Relaxed structures: R-3m HgIn(01-12) on P4/mbm Nb3Si2(110)

2 cells of HgIn(01-12) on 1 of Nb3Si2(110), with [2-1-10] along [001]; the film is strained by −1.3% and −4.7% in the plane and +3.6% along its normal. The learned potential PET-MAD placed the film on the substrate, for up to three pairs of terminations. DFT then relaxed up to 6 Å on each side of the interface, with the rest of the substrate held and the rest of the film rigid, and the same atoms of each slab alone.

The interface (10 Hg, 10 In, 18 Nb and 12 Si atoms), relaxed in r2SCAN+rVV10:
50
Lattice="3.4974 0 0 0 9.5031 0 0 0 40.32" pbc="T T F"
Si 3.496 5.939 6.688
Si 0.001 8.319 6.687
Nb 1.749 0.672 7.081
Nb 1.748 4.081 7.08
Si 3.497 2.375 7.901
Nb 1.749 7.127 8.394
Nb 3.497 0.001 9.163
Nb 3.495 4.751 9.162
Nb 1.748 2.379 9.942
Si 3.497 7.128 10.327
Si 0 1.167 11.532
Si 0 3.585 11.532
Nb 1.749 5.495 11.532
Nb 1.749 8.759 11.532
Si 0 7.127 12.741
Nb 1.749 2.376 13.164
Nb 0 0 13.908
Nb 0 4.752 13.908
Nb 1.748 7.128 14.655
Si 3.496 2.377 15.076
Nb 1.749 0.743 16.256
Nb 1.749 4.019 16.256
Si 3.496 5.913 16.291
Si 3.496 8.348 16.283
Si 0.002 2.388 17.471
Nb 1.742 7.134 17.842
Nb 3.488 0.034 18.68
Nb 0.004 4.731 18.709
Nb 1.755 2.362 19.267
Si 3.496 7.12 19.791
In 1.762 9.225 21.064
In 1.802 4.801 21.177
Hg 0.011 2.28 21.702
Hg 0.263 6.977 22.459
In 1.528 0.572 23.914
In 1.755 5.255 24.442
Hg 3.373 2.862 24.802
Hg 3.249 7.961 25.086
In 2.766 1.873 27.616
Hg 1.017 4.248 27.616
In 2.766 6.624 27.616
Hg 1.017 9 27.616
In 1.025 3.339 30.485
In 1.025 8.09 30.485
Hg 2.772 0.988 30.604
Hg 2.772 5.739 30.604
In 2.734 4.322 33.314
In 2.734 9.073 33.314
Hg 0.985 1.953 33.691
Hg 0.985 6.704 33.691

The strained slab of R-3m HgIn(01-12) alone (10 Hg and 10 In atoms), relaxed in r2SCAN+rVV10:
20
Lattice="3.4974 0 0 0 9.5031 0 0 0 25.6" pbc="T T F"
Hg 0.934 1.888 6.724
Hg 0.933 6.639 6.722
In 2.682 4.269 7.109
In 2.683 9.02 7.105
Hg 2.722 2.836 9.806
Hg 2.726 7.586 9.803
In 0.975 0.481 9.944
In 0.986 5.235 9.946
In 2.7 1.982 12.803
Hg 0.951 4.358 12.803
In 2.7 6.734 12.803
Hg 0.951 9.109 12.803
In 0.959 3.448 15.672
In 0.959 8.2 15.672
Hg 2.707 1.097 15.791
Hg 2.707 5.848 15.791
In 2.668 4.431 18.5
In 2.668 9.183 18.5
Hg 0.919 2.062 18.878
Hg 0.919 6.814 18.878

The interface (10 Hg, 10 In, 18 Nb and 12 Si atoms), relaxed in r2SCAN+rVV10:
50
Lattice="3.4974 0 0 0 9.5031 0 0 0 40.96" pbc="T T F"
Si 0 6.14 6.65
Nb 1.75 4.236 6.864
Si 0 2.38 7.622
Nb 1.749 7.166 8.297
Nb 0.002 0.028 8.87
Nb 3.496 4.78 8.973
Nb 1.749 2.35 9.652
Si 3.497 7.174 10.117
Si 0.001 1.168 11.255
Si 0.001 3.56 11.285
Nb 1.75 5.499 11.328
Nb 1.75 8.775 11.326
Si 0 7.127 12.486
Nb 1.749 2.376 12.908
Nb 0 0 13.652
Nb 0 4.752 13.652
Nb 1.749 7.127 14.396
Si 0 2.376 14.819
Nb 1.75 0.745 15.999
Nb 1.75 3.993 16.015
Si 0.001 5.913 16.025
Si 0.001 8.341 16.028
Si 0.001 2.348 17.24
Nb 1.75 7.142 17.595
Nb 0.002 4.721 18.396
Nb 0.002 9.502 18.435
Nb 1.751 2.353 19.09
Si 0.003 7.105 19.536
Nb 1.752 5.521 20.618
Si 0.004 3.622 20.776
In 1.751 8.7 20.802
Hg 0.004 1.277 21.688
Hg 0.007 6.73 22.797
In 1.757 3.847 23.101
In 0.028 0.009 24.213
Hg 1.779 2.137 25.454
Hg 1.773 7.524 25.515
In 0.019 4.984 25.558
In 1.774 1.454 28.277
Hg 0.025 3.829 28.277
In 1.774 6.205 28.277
Hg 0.025 8.581 28.277
In 0.034 2.92 31.146
In 0.034 7.671 31.146
Hg 1.781 0.568 31.265
Hg 1.781 5.32 31.265
In 1.742 3.903 33.975
In 1.742 8.654 33.975
Hg 3.491 1.534 34.352
Hg 3.491 6.285 34.352

The slab of P4/mbm Nb3Si2(110) alone (18 Nb and 12 Si atoms), relaxed in r2SCAN+rVV10:
30
Lattice="3.4974 0 0 0 9.5031 0 0 0 28" pbc="T T F"
Si 0 6.14 6.997
Nb 1.75 4.236 7.211
Si 0 2.38 7.969
Nb 1.749 7.166 8.644
Nb 0.002 0.028 9.217
Nb 3.496 4.78 9.32
Nb 1.749 2.35 9.999
Si 3.497 7.174 10.464
Si 0.001 1.168 11.602
Si 0.001 3.56 11.632
Nb 1.75 5.499 11.675
Nb 1.75 8.775 11.673
Si 0 7.127 12.833
Nb 1.749 2.376 13.256
Nb 0 0 14
Nb 0 4.752 14
Nb 1.749 7.127 14.743
Si 0 2.376 15.166
Nb 1.749 0.739 16.33
Nb 1.749 3.997 16.349
Si 0 5.935 16.381
Si 0 8.344 16.395
Si 0 2.311 17.556
Nb 1.749 7.181 18.014
Nb 0 4.705 18.696
Nb 0 9.441 18.831
Nb 1.749 2.284 19.363
Si 0 7.112 20.069
Nb 1.749 5.273 20.792
Si 0 3.358 21.027

The interface (10 Hg, 10 In, 18 Nb and 12 Si atoms), relaxed in r2SCAN+rVV10:
50
Lattice="3.4974 0 0 0 9.5031 0 0 0 40.96" pbc="T T F"
Si 3.488 7.126 6.756
Nb 1.752 2.376 7.343
Nb 3.495 0.04 7.843
Nb 0.003 4.71 7.846
Nb 1.748 7.131 8.707
Si 0.002 2.374 9.096
Si 0.001 5.907 10.231
Si 3.497 8.349 10.232
Nb 1.749 0.753 10.29
Nb 1.751 4.001 10.29
Si 0 2.376 11.463
Nb 1.748 7.128 11.891
Nb 0 0 12.614
Nb 0 4.752 12.614
Nb 1.749 2.376 13.358
Si 0 7.127 13.781
Si 0 1.167 14.99
Si 0 3.585 14.99
Nb 1.749 5.495 14.99
Nb 1.749 8.759 14.99
Si 0.001 7.126 16.192
Nb 1.75 2.38 16.617
Nb 0.001 0.007 17.357
Nb 0.001 4.742 17.368
Nb 1.75 7.125 18.069
Si 0.002 2.375 18.586
Nb 1.75 0.667 19.524
Nb 1.751 4.075 19.546
Si 0.002 5.967 19.784
Si 0.003 8.288 19.767
In 0.001 2.363 21.397
Hg 1.75 0.089 22.465
Hg 1.75 4.626 22.509
In 3.493 7.12 22.624
Hg 0.063 2.124 24.423
In 1.804 4.306 25.539
In 1.819 9.363 25.534
Hg 0.057 6.84 25.563
In 3.245 0.856 28.311
Hg 1.496 3.231 28.311
In 3.245 5.607 28.311
Hg 1.496 7.983 28.311
In 1.504 2.322 31.18
In 1.504 7.073 31.18
Hg 3.251 4.722 31.299
Hg 3.251 9.474 31.299
In 3.213 3.305 34.008
In 3.213 8.056 34.008
Hg 1.463 0.936 34.386
Hg 1.463 5.687 34.386
